Relaxed point defects in SiGeZn2Ag2Li2O8 (P1)

Each is one defect in a periodic cell, named by the atoms that it adds and removes. Nearby atoms may have rearranged, and its site needn't be the most stable one. Unless it was free, the lattice is the bulk crystal's, which may come from another functional.

Ag in place of one O atom (Ag9Ge4Li8O31Si4Zn8, charge +2, atomic moments summing to 0.8 μB), loosely relaxed in r2SCAN:
64
Lattice="6.7942 5.3114 5.2354 -6.8047 5.3234 -5.2341 -6.8178 -5.31 5.2409" pbc="T T T"
O -5.945 4.061 -3.699
Zn -7.581 3.611 -2.714
Li -4.27 3.566 -2.693
O -9.333 1.376 -0.855
O -2.441 6.482 -0.873
O -2.591 1.262 -0.839
O -7.271 3.537 -0.763
O -4.625 3.533 -0.736
O -12.702 0.613 -0.395
O -5.973 0.568 -0.279
Li -7.617 1.705 -0.013
Zn -4.323 1.662 -0.033
Li -0.85 1.732 -0.038
Zn -11.092 1.768 -0.042
Si -5.953 4.14 -0.043
Li -0.76 7.035 -0.042
Ag -2.572 4.21 0.073
Zn -3.847 7.322 0.054
O -5.963 3.997 1.577
O -5.923 -1.313 1.65
O 0.842 4.014 1.659
O -10.768 1.73 1.939
O -7.941 1.785 1.874
O -3.989 1.753 1.891
O -1.131 7.102 1.86
O -1.149 1.768 1.962
O -3.951 7.085 1.951
O -9.274 -0.789 2.268
Ag 0.842 0.979 2.342
O -2.524 -0.773 2.355
O -2.504 4.56 2.428
Ge -9.315 0.957 2.608
Ge -2.591 0.978 2.642
Li -4.271 3.548 2.583
Zn -7.634 3.589 2.57
Zn -0.79 3.607 2.65
Li 2.526 3.566 2.593
Ge -2.498 6.321 2.648
Zn -7.549 -1.689 2.685
Li -4.272 -1.723 2.678
Ag -5.976 0.926 2.675
Ag 0.855 6.244 2.664
O -2.679 1.255 4.39
O -4.681 3.524 4.495
O -7.298 3.603 4.498
O -7.291 -1.764 4.609
O -4.665 -1.739 4.599
O -0.455 3.471 4.629
O 2.169 3.591 4.562
Ag 0.398 1.242 4.917
O -6 0.57 4.971
Zn -4.428 1.684 5.186
Si -5.969 4.296 5.151
Ag -2.817 4.575 5.243
Si -5.981 -1.043 5.279
Ag -2.519 -1.033 5.256
Si 0.846 4.272 5.276
Ag 4.328 4.368 5.277
Li -1.762 2.372 5.518
O -3.966 1.775 7.108
O -1.168 1.794 7.2
O -2.548 -0.773 7.588
Ag 0.838 0.941 7.69
Ge -2.597 0.973 7.891

Ag in place of one Zn atom (Ag9Ge4Li8O32Si4Zn7, charge -1), loosely relaxed in r2SCAN:
64
Lattice="6.7942 5.3114 5.2354 -6.8047 5.3234 -5.2341 -6.8178 -5.31 5.2409" pbc="T T T"
O -5.968 4.082 -3.628
Zn -7.606 3.607 -2.658
Li -4.306 3.623 -2.637
O -2.292 6.631 -0.925
O -9.339 1.171 -0.766
O -2.579 1.309 -0.834
O -7.347 3.411 -0.72
O -4.737 3.583 -0.715
O -12.725 0.658 -0.289
O -5.984 0.684 -0.229
Zn -11.08 1.752 -0.073
Ag -4.378 6.84 -0.102
Li -7.651 1.679 -0.015
Zn -4.314 1.753 -0.037
Li -0.828 1.777 -0.014
Si -6.097 4.22 -0.039
Ag -2.66 4.423 -0.01
Li -0.741 7.088 0.013
O -5.945 -1.247 1.596
O -5.998 3.995 1.586
O 0.841 4.068 1.607
O -7.926 1.849 1.843
O -10.747 1.819 1.885
O -3.977 1.79 1.904
O -1.122 1.801 1.916
O -1.172 7.092 1.917
O -4.018 7.117 2.19
O -9.335 -0.719 2.327
O -2.522 4.552 2.337
O -2.51 -0.729 2.351
Li -4.298 -1.711 2.607
Zn -7.585 -1.644 2.609
Ge -9.31 1.047 2.595
Ge -2.548 1.027 2.62
Zn -7.626 3.634 2.621
Li -4.317 3.595 2.578
Zn -0.784 3.618 2.604
Li 2.528 3.613 2.582
Ag -5.992 0.966 2.661
Ag 0.939 1.012 2.72
Ge -2.56 6.302 2.698
Ag 0.816 6.253 2.704
O -2.607 1.315 4.375
O 2.147 3.8 4.436
O -4.703 3.585 4.542
O -0.465 3.623 4.549
O -7.3 -1.668 4.559
O -4.672 -1.723 4.562
O -7.301 3.666 4.563
O 0.447 0.467 4.891
O -5.915 0.632 4.956
Si -5.971 -0.99 5.233
Ag -2.553 -1.033 5.222
Zn -4.308 1.757 5.223
Li -0.896 1.778 5.232
Si -5.976 4.356 5.233
Si 0.85 4.358 5.212
Ag 4.183 4.089 5.253
Ag -2.588 4.201 5.257
O -4.021 1.8 7.17
O -1.202 1.864 7.159
O -2.522 -0.701 7.546
Ag 0.759 0.919 7.788
Ge -2.589 1.041 7.892

Zn in place of one O atom (Ag8Ge4Li8O31Si4Zn9, charge +2), loosely relaxed in r2SCAN:
64
Lattice="6.7942 5.3114 5.2354 -6.8047 5.3234 -5.2341 -6.8178 -5.31 5.2409" pbc="T T T"
Ag -5.948 5.818 -2.864
Li -4.218 3.596 -2.703
Zn -7.638 3.641 -2.629
O -2.572 1.223 -0.976
O -9.376 1.294 -0.807
O -4.694 3.635 -0.803
O -2.496 6.699 -0.837
O -7.348 3.823 -0.674
O -5.925 0.698 -0.311
O -12.671 0.605 -0.229
Li -7.629 1.837 -0.071
Zn -4.248 1.809 -0.107
Ag -2.55 4.286 -0.112
Si -5.933 4.468 -0.125
Li -0.808 1.738 -0.028
Zn -11.085 1.788 -0.002
Li -0.767 7.103 0.033
Zn -4.171 7.082 0.064
O 0.828 9.125 1.449
O -5.862 4.276 1.501
O -5.971 -1.212 1.567
O 0.854 4.059 1.652
O -3.906 1.834 1.839
O -7.961 1.896 1.847
O -10.811 1.937 2.033
O -1.03 1.857 2.016
O -1.144 7.128 1.968
O -4.001 7.222 1.971
O -2.491 -0.693 2.202
O -2.622 4.677 2.239
O -9.304 -0.634 2.323
Zn -7.358 3.608 2.479
Li -4.264 3.642 2.483
Zn -0.961 3.783 2.463
Zn 2.724 3.903 2.513
Zn -7.604 -1.682 2.607
Li -4.249 -1.609 2.64
Ag -5.915 0.993 2.631
Ge -2.511 1.037 2.603
Ag 0.93 6.405 2.628
Ge -9.331 1.109 2.653
Ge -2.593 6.404 2.666
Li 0.802 2.479 3.545
O -2.582 1.198 4.371
O -4.644 3.57 4.397
O -0.439 3.642 4.444
O 2.103 3.613 4.446
O -7.274 3.665 4.385
O -7.204 -1.723 4.556
O -4.531 -1.657 4.669
O 0.972 0.77 4.73
O -5.941 0.634 4.951
Zn -4.301 1.757 5.127
Si -5.932 4.268 5.113
Si -5.911 -0.979 5.239
Li -0.933 1.806 5.227
Ag -2.6 4.288 5.241
Ag 4.298 4.312 5.15
Si 0.814 4.406 5.205
Ag -2.468 -0.841 5.797
O -1.162 1.829 7.118
O -3.95 1.874 7.056
Ge -2.591 0.931 7.723
Ag 0.797 1.067 7.936

Zn in place of one O atom (Ag8Ge4Li8O31Si4Zn9, charge +4), loosely relaxed in r2SCAN:
64
Lattice="6.7942 5.3114 5.2354 -6.8047 5.3234 -5.2341 -6.8178 -5.31 5.2409" pbc="T T T"
O -6.082 4.144 -3.639
Li -4.45 3.53 -2.918
Zn -7.721 3.593 -2.758
O -2.592 6.606 -0.96
O -9.453 1.325 -0.867
O -2.528 1.409 -0.881
Zn -3.169 4.786 -0.911
O -7.374 3.596 -0.767
O -4.687 3.626 -0.808
O -12.735 0.587 -0.41
O -5.996 0.731 -0.257
Li -0.661 1.611 -0.135
Li -7.766 1.667 -0.108
Zn -11.191 1.764 -0.104
Zn -4.243 1.476 -0.034
Si -6.039 3.833 0.011
Li -0.806 7.045 -0.046
Zn -3.851 7.632 0.094
Ag -2.205 3.385 0.706
O 0.775 4.037 1.596
O -5.959 4.107 1.556
O -5.936 -1.166 1.658
O -7.903 1.943 1.798
O -1.254 7.084 1.837
O -3.931 1.839 1.867
O -10.827 1.914 1.862
O -4.047 7.038 1.865
O -1.118 1.75 2.076
O -2.622 -0.763 2.301
O -9.379 -0.604 2.416
Ge -9.338 1.211 2.445
Ag 0.91 0.986 2.544
Li 2.468 3.716 2.548
O -2.581 4.524 2.507
Zn -7.588 -1.626 2.571
Zn -7.632 3.728 2.619
Ge -2.619 6.294 2.633
Ag 0.71 6.252 2.627
Li -4.346 -1.712 2.655
Ag -5.96 1.023 2.7
Ge -2.603 0.969 2.695
Li -4.328 3.582 2.716
Zn -0.675 3.631 2.789
O -2.688 1.214 4.436
O -7.377 -1.722 4.523
O -4.77 -1.739 4.524
O -7.337 3.593 4.528
O 2.099 3.764 4.512
O -4.724 3.503 4.619
O -0.539 3.699 4.687
O -6.054 0.604 4.938
Si -6.051 -1.008 5.22
Zn -4.419 1.651 5.225
Li -1.199 2.002 5.25
Si -6.019 4.303 5.202
Ag -2.715 4.348 5.227
Ag 4.356 4.521 5.246
Ag -2.715 -1.063 5.307
Si 0.8 4.414 5.291
O -1.235 1.904 7.099
O -4.09 1.754 7.169
O -2.54 -0.686 7.619
Ag 0.72 1.068 7.737
Ge -2.611 1.071 7.831

Zn in place of one O atom (Ag8Ge4Li8O31Si4Zn9, charge -2), loosely relaxed in r2SCAN:
64
Lattice="6.7942 5.3114 5.2354 -6.8047 5.3234 -5.2341 -6.8178 -5.31 5.2409" pbc="T T T"
O -5.988 4.063 -3.683
Zn -7.606 3.589 -2.615
Li -4.309 3.785 -2.6
O -9.361 1.285 -0.863
O -2.506 1.901 -0.883
O -2.55 6.543 -0.821
O -4.729 3.591 -0.708
O -7.324 3.651 -0.671
O -5.871 0.617 -0.371
O -12.73 0.634 -0.32
O -5.922 5.956 -0.231
Li -7.612 1.734 -0.069
Li -0.766 1.847 -0.074
Ag -2.506 4.222 -0.068
Zn -11.083 1.738 -0.044
Zn -4.233 1.753 -0.027
Si -5.986 4.317 0.011
Zn -4.248 7.089 -0.01
Li -0.805 7.077 -0.017
O -5.897 -1.328 1.461
O 0.716 4.074 1.543
O -5.951 4.017 1.616
O -7.858 1.529 1.825
O -10.893 1.577 1.924
O -3.964 1.817 1.949
O -1.138 1.816 1.897
O -4.031 7.138 1.938
O -1.15 7.088 1.911
O -2.64 4.609 2.274
O -9.345 -0.729 2.402
O -2.523 -0.749 2.398
Zn -7.596 -1.65 2.501
Zn -7.631 3.452 2.501
Zn -0.956 3.682 2.51
Li -4.279 -1.707 2.605
Ag -5.889 0.838 2.648
Ge -9.35 1.035 2.644
Li 1.702 2.967 2.567
Li -4.318 3.616 2.59
Ag 0.973 6.338 2.563
Ge -2.599 6.35 2.616
Ag 0.665 0.702 2.714
Ge -2.546 1.016 2.655
Zn 3.822 4.234 3.026
O 2.089 3.507 4.312
O -7.131 -1.662 4.402
O -2.529 1.276 4.404
O -0.482 3.642 4.433
O -7.131 3.497 4.466
O -4.562 3.67 4.52
O -4.545 -1.704 4.616
O -5.858 0.657 4.957
Si 0.863 4.309 5.096
Si -5.892 -0.965 5.182
Zn -4.237 1.812 5.186
Li -0.841 1.766 5.239
Si -5.921 4.31 5.172
Ag -2.511 4.298 5.339
Ag 4.423 4.551 5.376
Ag -2.517 -1.025 5.77
O -1.243 1.879 7.094
O -4.034 2.184 7.064
Ag 0.67 0.936 7.844
Ge -2.752 1.224 7.9

Zn in place of one O atom (Ag8Ge4Li8O31Si4Zn9, charge -4), loosely relaxed in r2SCAN:
64
Lattice="6.7942 5.3114 5.2354 -6.8047 5.3234 -5.2341 -6.8178 -5.31 5.2409" pbc="T T T"
O -5.952 4.001 -3.675
Zn -7.587 3.513 -2.684
Li -4.27 3.803 -2.596
O -2.427 2.076 -1.004
O -9.402 1.234 -0.797
O -4.757 3.491 -0.766
O -7.34 3.552 -0.734
O -2.616 6.703 -0.704
O -6.038 0.622 -0.372
O -12.732 0.579 -0.292
Zn -4.185 1.552 -0.289
O -5.974 5.835 -0.272
Li -0.784 1.88 -0.098
Li -7.656 1.719 -0.01
Zn -11.117 1.751 0.018
Si -6.007 4.2 -0.034
Ag -2.6 4.258 -0.038
Zn -4.379 6.993 0.108
Li -0.825 7.038 0.074
O 0.622 3.863 1.526
O -5.91 -1.085 1.579
O -5.952 3.922 1.573
O -3.984 1.724 1.756
O -1.185 1.765 1.827
O -7.932 1.754 1.936
O -10.965 1.618 1.981
O -1.102 6.971 2
O -4.043 7.078 2.032
O -2.525 -0.846 2.239
O -2.666 4.56 2.3
Zn -7.592 -1.376 2.545
Ge -2.596 0.92 2.507
Li -4.327 3.52 2.522
Ag 1.54 5.978 2.543
Li -4.346 -1.73 2.59
O -9.343 -0.535 2.577
Zn -0.987 3.595 2.584
Zn -7.722 3.722 2.553
Ag 0.633 0.742 2.681
Ag -5.929 1.069 2.731
Li 1.889 3.166 2.679
Ge -2.587 6.296 2.681
Ge -9.407 1.225 2.757
O -2.557 1.229 4.253
O -7.215 -1.58 4.422
O -4.686 3.563 4.42
O 1.786 3.298 4.544
O -0.682 3.724 4.529
O -4.646 -1.756 4.553
O -7.258 3.487 4.561
O -5.894 0.63 5.044
Li -0.853 1.803 5.148
Ag 4.131 4.446 5.13
Si -5.944 -1.008 5.217
Zn -4.236 1.722 5.198
Si -5.964 4.248 5.173
Si 0.707 4.332 5.191
Ag -2.497 -0.997 5.527
Ag -2.685 4.329 5.47
O -3.583 2.531 6.794
O -0.9 2.184 6.99
Ge -2.413 1.471 7.731
Zn -3.082 -0.684 7.919
Ag 0.617 0.805 7.876

Zn in place of one O atom (Ag8Ge4Li8O31Si4Zn9, charge +3, atomic moments summing to 0.6 μB), loosely relaxed in r2SCAN:
64
Lattice="6.7942 5.3114 5.2354 -6.8047 5.3234 -5.2341 -6.8178 -5.31 5.2409" pbc="T T T"
O -6.067 4.224 -3.672
Li -4.479 3.504 -2.936
Zn -7.708 3.638 -2.802
Zn -3.251 4.766 -0.941
O -2.596 6.573 -0.946
O -9.425 1.359 -0.839
O -2.572 1.367 -0.846
O -4.688 3.518 -0.828
O -7.358 3.619 -0.831
O -12.714 0.602 -0.506
O -6.002 0.674 -0.252
Si -6.033 4.218 -0.168
Li -0.644 1.57 -0.08
Zn -11.198 1.752 -0.054
Li -7.683 1.764 -0.092
Li -0.816 7.062 -0.064
Zn -4.329 1.602 -0.028
Zn -4.052 7.427 0.052
Ag -2.196 3.391 0.691
O -5.974 4.168 1.441
O 0.779 4.086 1.606
O -5.945 -1.192 1.669
O -7.946 1.946 1.809
O -1.223 7.108 1.838
O -10.942 1.802 1.931
O -3.874 1.888 1.87
O -4.012 7.078 1.904
O -1.001 1.711 2.122
O -2.622 -0.734 2.266
O -9.365 -0.616 2.413
Ge -9.377 1.205 2.452
Li 2.45 3.673 2.54
Zn -7.586 3.754 2.548
O -2.548 4.557 2.506
Zn -7.596 -1.637 2.598
Ag -5.94 1.059 2.637
Li -4.32 -1.695 2.665
Ge -2.546 0.99 2.673
Li -4.341 3.634 2.665
Ge -2.581 6.328 2.658
Ag 0.719 6.271 2.655
Zn -0.67 3.601 2.783
Ag 0.951 0.815 3.231
O -2.682 1.209 4.419
O -7.344 -1.746 4.54
O -7.324 3.617 4.484
O 2.061 3.678 4.511
O -4.734 -1.734 4.563
O -4.72 3.513 4.593
O -0.555 3.658 4.694
O -6.049 0.604 4.892
Si -6.031 -1.001 5.225
Zn -4.412 1.657 5.191
Si -6.012 4.338 5.167
Ag -2.714 4.366 5.219
Ag 4.273 4.398 5.198
Ag -2.643 -1.081 5.284
Li -1.209 1.967 5.281
Si 0.786 4.372 5.296
O -4.089 1.736 7.142
O -1.265 1.894 7.14
O -2.552 -0.707 7.619
Ag 0.732 1.083 7.619
Ge -2.637 1.048 7.869

Zn in place of one O atom (Ag8Ge4Li8O31Si4Zn9, charge -3, atomic moments summing to 0.6 μB), loosely relaxed in r2SCAN:
64
Lattice="6.7942 5.3114 5.2354 -6.8047 5.3234 -5.2341 -6.8178 -5.31 5.2409" pbc="T T T"
O -5.997 4.083 -3.696
Zn -7.586 3.526 -2.67
Li -4.331 3.836 -2.606
O -2.461 2.052 -1.015
O -9.392 1.24 -0.813
O -4.756 3.506 -0.762
O -7.338 3.57 -0.723
O -2.596 6.645 -0.746
O -5.972 0.604 -0.367
O -12.761 0.627 -0.344
O -5.964 5.859 -0.261
Zn -4.187 1.605 -0.199
Li -0.795 1.859 -0.116
Zn -11.114 1.736 -0.022
Li -7.641 1.707 -0.036
Si -6.004 4.222 -0.029
Ag -2.59 4.251 -0.042
Zn -4.337 7.005 0.087
Li -0.815 7.045 0.057
O -5.937 -1.159 1.583
O -5.942 3.939 1.577
O 0.669 3.979 1.568
O -3.971 1.756 1.809
O -1.163 1.798 1.833
O -10.936 1.607 1.947
O -7.917 1.671 1.907
O -1.093 6.992 1.987
O -4.042 7.085 2.018
O -2.517 -0.817 2.282
O -2.643 4.575 2.283
O -9.357 -0.616 2.523
Ge -2.567 0.95 2.53
Zn -7.68 3.613 2.523
Li -4.313 3.569 2.521
Li -4.319 -1.725 2.608
Zn -7.599 -1.471 2.582
Zn -0.969 3.626 2.582
Ag 1.469 6.031 2.572
Ag 0.645 0.767 2.705
Ag -5.913 1.01 2.7
Ge -9.397 1.144 2.72
Li 1.87 3.109 2.666
Ge -2.581 6.311 2.666
O -2.562 1.248 4.278
O -4.661 3.653 4.423
O -7.176 -1.627 4.457
O 1.847 3.329 4.522
O -7.224 3.485 4.517
O -0.65 3.708 4.528
O -4.589 -1.721 4.607
O -5.877 0.642 5.021
Zn -4.261 1.801 5.096
Li -0.861 1.79 5.147
Si -5.915 -0.987 5.227
Si -5.976 4.302 5.151
Si 0.734 4.31 5.195
Ag 4.182 4.453 5.206
Ag -2.666 4.286 5.454
Ag -2.472 -0.974 5.602
O -3.833 2.436 6.849
O -1.077 2.118 6.981
Ge -2.592 1.446 7.734
Ag 0.572 0.841 7.816
Zn -3.018 -0.769 8.025

Zn in place of one Ag atom (Ag7Ge4Li8O32Si4Zn9, charge +1), relaxed in r2SCAN:
64
Lattice="6.7942 5.3114 5.2354 -6.8047 5.3234 -5.2341 -6.8178 -5.31 5.2409" pbc="T T T"
O -6.013 4.292 -3.563
Zn -7.656 3.564 -2.662
Li -4.261 3.558 -2.649
O -9.394 1.301 -0.875
O -2.532 1.302 -0.869
O -2.59 6.617 -0.855
O -4.663 3.524 -0.725
O -7.297 3.589 -0.739
O -5.896 5.895 -0.657
O -5.912 0.626 -0.263
O -12.744 0.685 -0.285
Si -5.964 4.304 -0.121
Li -0.833 7.064 -0.059
Zn -4.26 1.712 -0.03
Zn -11.094 1.768 -0.032
Li -7.657 1.753 -0.026
Li -0.808 1.775 -0.022
Ag -2.588 4.278 -0.008
Zn -4.32 7.047 -0.04
O -5.993 4.172 1.515
O -5.97 -1.245 1.62
O 0.842 4.056 1.585
O -3.864 1.829 1.903
O -8.082 1.866 1.884
O -4.016 7.061 1.889
O -1.169 7.091 1.866
O -11.019 1.633 2.003
O -0.912 1.674 2.074
O -9.353 -0.733 2.342
O -2.529 -0.743 2.313
O -2.519 4.55 2.335
Zn 0.844 0.821 2.536
Zn -7.614 -1.682 2.596
Li -4.304 -1.728 2.587
Ge -9.436 1.013 2.643
Ag -5.988 1.02 2.583
Li -4.299 3.618 2.589
Zn -0.779 3.643 2.595
Li 2.487 3.599 2.596
Zn -7.598 3.665 2.585
Ge -2.58 6.308 2.608
Ge -2.492 0.997 2.653
Ag 0.807 6.251 2.675
O -2.579 1.282 4.397
O -7.295 -1.694 4.543
O -4.668 -1.74 4.543
O -0.488 3.628 4.544
O 2.109 3.55 4.54
O -4.693 3.606 4.62
O -7.286 3.651 4.56
O -5.938 0.627 4.898
Si -5.97 -0.99 5.204
Zn -4.315 1.734 5.194
Li -0.87 1.789 5.19
Ag -2.576 4.285 5.241
Si 0.832 4.311 5.235
Ag 4.198 4.281 5.209
Si -5.99 4.381 5.241
Ag -2.577 -1.045 5.253
O -4.024 1.775 7.146
O -1.186 1.822 7.1
O -2.552 -0.739 7.579
Ge -2.58 1.022 7.85
Ag 0.771 0.989 7.888

Zn in place of one Si atom (Ag8Ge4Li8O32Si3Zn9, charge -2), relaxed in r2SCAN:
64
Lattice="6.7942 5.3114 5.2354 -6.8047 5.3234 -5.2341 -6.8178 -5.31 5.2409" pbc="T T T"
O -5.963 4.055 -3.614
Li -4.285 3.617 -2.63
Zn -7.604 3.657 -2.61
O -2.618 1.204 -0.856
O -2.555 6.638 -0.87
O -9.341 1.212 -0.828
O -7.302 3.634 -0.665
O -4.688 3.568 -0.683
O -5.944 0.601 -0.307
O -5.932 5.935 -0.319
O -12.75 0.656 -0.214
Zn -4.291 7.012 -0.051
Li -7.63 1.748 -0.029
Zn -4.327 1.718 -0.047
Li -0.861 1.744 -0.017
Zn -11.095 1.797 -0.026
Ag -2.541 4.235 0.005
Si -5.972 4.323 -0.006
Li -0.833 7.128 0.004
O -5.966 -1.259 1.592
O -5.967 4.102 1.613
O -10.778 1.776 1.924
O -7.942 1.825 1.887
O -4.044 1.781 1.903
O -1.206 1.819 1.891
O 0.904 4.024 1.919
O -4.006 7.044 1.885
O -1.21 7.178 1.927
O -9.345 -0.722 2.315
O -2.515 -0.714 2.307
O -2.563 4.568 2.341
Li -4.28 -1.749 2.525
Ag 0.823 6.224 2.527
Zn -7.591 -1.71 2.606
Ge -9.342 1.023 2.62
Ge -2.606 1.034 2.619
Ag 0.8 1.054 2.613
Zn -7.585 3.622 2.603
Li -4.327 3.598 2.601
Zn -0.807 3.648 2.583
Li 2.534 3.573 2.64
Ge -2.579 6.321 2.648
Ag -6.008 0.789 2.799
O -4.504 -1.864 4.34
O -2.584 1.336 4.368
O -7.488 -1.889 4.468
O -7.298 3.687 4.545
O -4.671 3.666 4.535
O 2.143 3.54 4.589
O -0.492 3.571 4.575
O -6.002 0.958 4.989
Zn -5.971 -0.98 5.249
Ag -2.695 -1.031 5.249
Li -0.841 1.742 5.194
Zn -4.316 1.781 5.204
Ag 4.219 4.248 5.24
Si -5.972 4.346 5.247
Si 0.827 4.293 5.209
Ag -2.572 4.241 5.253
O -1.159 1.766 7.091
O -3.956 1.85 7.16
O -2.506 -0.744 7.563
Ge -2.566 1.013 7.856
Ag 0.804 1.042 7.989

Zn in place of one Si atom (Ag8Ge4Li8O32Si3Zn9, charge -1, atomic moments summing to 0.9 μB), relaxed in r2SCAN:
64
Lattice="6.7942 5.3114 5.2354 -6.8047 5.3234 -5.2341 -6.8178 -5.31 5.2409" pbc="T T T"
O -5.964 4.07 -3.611
Li -4.293 3.621 -2.626
Zn -7.606 3.662 -2.615
O -2.559 6.606 -0.858
O -9.351 1.215 -0.837
O -2.607 1.228 -0.848
O -7.304 3.622 -0.668
O -4.685 3.557 -0.678
O -5.937 0.595 -0.4
O -5.934 5.927 -0.338
O -12.753 0.669 -0.218
Li -7.623 1.74 -0.026
Zn -4.335 1.706 -0.038
Li -0.852 1.744 -0.022
Zn -11.093 1.772 -0.037
Ag -2.546 4.214 -0.036
Si -5.974 4.318 -0.012
Zn -4.299 7.004 -0.048
Li -0.851 7.151 0.01
O -5.972 -1.191 1.587
O -5.971 4.101 1.608
O -10.757 1.799 1.916
O -7.908 1.799 1.922
O -4.069 1.755 1.919
O -1.219 1.82 1.889
O 0.881 4.032 1.942
O -4.016 7.054 1.891
O -1.208 7.178 1.929
O -9.346 -0.727 2.321
O -2.526 -0.727 2.313
O -2.56 4.574 2.304
Ag 0.811 6.194 2.447
Li -4.287 -1.749 2.522
Zn -7.597 -1.709 2.582
Ge -9.337 1.02 2.626
Ge -2.614 1.02 2.618
Ag 0.813 1.083 2.59
Zn -7.588 3.625 2.6
Li -4.336 3.598 2.59
Zn -0.845 3.625 2.614
Ge -2.585 6.324 2.636
Li 2.553 3.574 2.656
Ag -5.998 0.766 2.874
O -4.513 -1.845 4.373
O -2.585 1.307 4.371
O -7.461 -1.853 4.468
O -7.298 3.691 4.546
O -4.67 3.677 4.538
O 2.143 3.531 4.594
O -0.494 3.562 4.582
O -5.982 0.976 5.068
Ag -2.667 -1.045 5.232
Li -0.833 1.723 5.198
Zn -4.277 1.829 5.222
Ag -2.565 4.248 5.246
Si 0.828 4.301 5.194
Ag 4.216 4.252 5.23
Si -5.976 4.356 5.249
Zn -5.963 -0.966 5.272
O -1.157 1.776 7.1
O -3.962 1.843 7.177
O -2.509 -0.738 7.554
Ge -2.561 1.016 7.866
Ag 0.801 1.006 7.969

Zn in place of one Ge atom (Ag8Ge3Li8O32Si4Zn9, charge -2), relaxed in r2SCAN:
64
Lattice="6.7942 5.3114 5.2354 -6.8047 5.3234 -5.2341 -6.8178 -5.31 5.2409" pbc="T T T"
O -5.955 4.035 -3.642
Li -4.272 3.591 -2.629
Zn -7.593 3.658 -2.648
O -9.381 1.294 -0.901
O -2.572 1.296 -0.827
O -4.704 3.548 -0.672
O -7.296 3.648 -0.704
O -2.532 6.642 -0.661
O -12.739 0.617 -0.289
O -5.908 0.602 -0.295
O -5.964 5.943 -0.284
Li -7.645 1.759 -0.05
Ag -2.561 4.391 -0.119
Zn -4.284 7.014 -0.079
Zn -11.069 1.743 0.02
Zn -4.298 1.739 0.006
Li -0.815 1.757 -0.012
Si -5.978 4.324 0.001
Li -0.842 7.068 -0.022
O -5.969 -1.289 1.597
O -5.959 4.102 1.619
O 0.814 4.099 1.596
O -7.905 1.879 1.754
O -1.177 1.81 1.91
O -10.915 1.891 1.884
O -4.025 7.119 1.917
O -1.152 7.146 1.921
O -4.026 1.757 1.955
O -2.529 -0.74 2.321
O -2.546 4.578 2.311
O -9.384 -0.937 2.4
Zn -7.639 -1.662 2.58
Li -4.317 -1.728 2.592
Ge -2.577 1.008 2.638
Zn -7.639 3.554 2.585
Li -4.316 3.594 2.592
Zn -0.817 3.637 2.583
Li 2.504 3.562 2.589
Ge -2.588 6.338 2.58
Zn -9.383 1.007 2.654
Ag -6.155 0.968 2.665
Ag 0.877 0.997 2.654
Ag 0.799 6.262 2.666
O -2.57 1.265 4.395
O -7.245 -1.738 4.542
O -4.649 -1.724 4.531
O -7.281 3.625 4.539
O -4.665 3.575 4.539
O -0.511 3.627 4.534
O 2.104 3.556 4.532
O -5.898 0.619 4.933
Si -5.95 -1.004 5.213
Zn -4.284 1.757 5.217
Li -0.846 1.77 5.226
Ag 4.215 4.174 5.206
Si -5.964 4.312 5.219
Si 0.823 4.294 5.219
Ag -2.579 -1.104 5.32
Ag -2.598 4.44 5.408
O -1.157 1.769 7.137
O -4.019 1.747 7.162
O -2.549 -0.726 7.625
Ag 0.809 0.949 7.914
Ge -2.572 1.027 7.89

Zn in place of one Ge atom (Ag8Ge3Li8O32Si4Zn9, charge -1, atomic moments summing to 0.9 μB), relaxed in r2SCAN:
64
Lattice="6.7942 5.3114 5.2354 -6.8047 5.3234 -5.2341 -6.8178 -5.31 5.2409" pbc="T T T"
O -5.949 4.053 -3.624
Li -4.317 3.563 -2.594
Zn -7.603 3.675 -2.65
O -9.391 1.174 -0.92
O -2.577 1.257 -0.808
O -4.704 3.547 -0.658
O -7.308 3.632 -0.702
O -2.566 6.725 -0.638
O -12.741 0.619 -0.289
O -5.919 0.618 -0.297
Ag -2.565 4.496 -0.267
O -5.987 5.933 -0.295
Li -7.65 1.752 -0.071
Zn -11.072 1.739 -0.022
Zn -4.302 1.732 0.012
Li -0.815 1.742 0.01
Si -5.991 4.312 0.001
Zn -4.369 7.027 -0.043
Li -0.779 7.06 0.002
O -5.974 -1.282 1.59
O -5.963 4.109 1.621
O 0.826 4.093 1.612
O -7.895 1.859 1.759
O -1.174 1.82 1.925
O -10.904 1.868 1.857
O -4.033 7.13 1.923
O -1.152 7.162 1.92
O -4.027 1.772 1.956
O -2.528 4.602 2.091
O -2.529 -0.735 2.254
Ge -2.585 6.331 2.546
Zn -7.579 -1.707 2.614
Li -4.303 -1.707 2.58
O -9.357 -0.93 2.618
Ge -2.58 1.002 2.623
Ag 0.878 1.017 2.645
Zn -7.621 3.558 2.573
Li -4.295 3.604 2.58
Zn -0.832 3.648 2.58
Li 2.496 3.561 2.568
Ag -6.127 0.971 2.669
Zn -9.379 1.052 2.653
Ag 0.801 6.26 2.661
O -2.579 1.24 4.385
O -4.641 -1.728 4.531
O -7.237 3.599 4.538
O 2.07 3.554 4.522
O -0.563 3.669 4.547
O -7.242 -1.747 4.571
O -4.602 3.607 4.592
O -5.898 0.612 4.941
Ag 4.229 4.028 5.106
Si -5.939 -1.012 5.23
Zn -4.279 1.749 5.215
Li -0.878 1.764 5.214
Si -5.938 4.318 5.236
Si 0.797 4.314 5.214
Ag -2.579 -1.087 5.316
Ag -2.584 4.479 5.574
O -1.177 1.779 7.139
O -4.008 1.76 7.168
O -2.543 -0.741 7.631
Ag 0.794 0.944 7.918
Ge -2.579 1.013 7.905
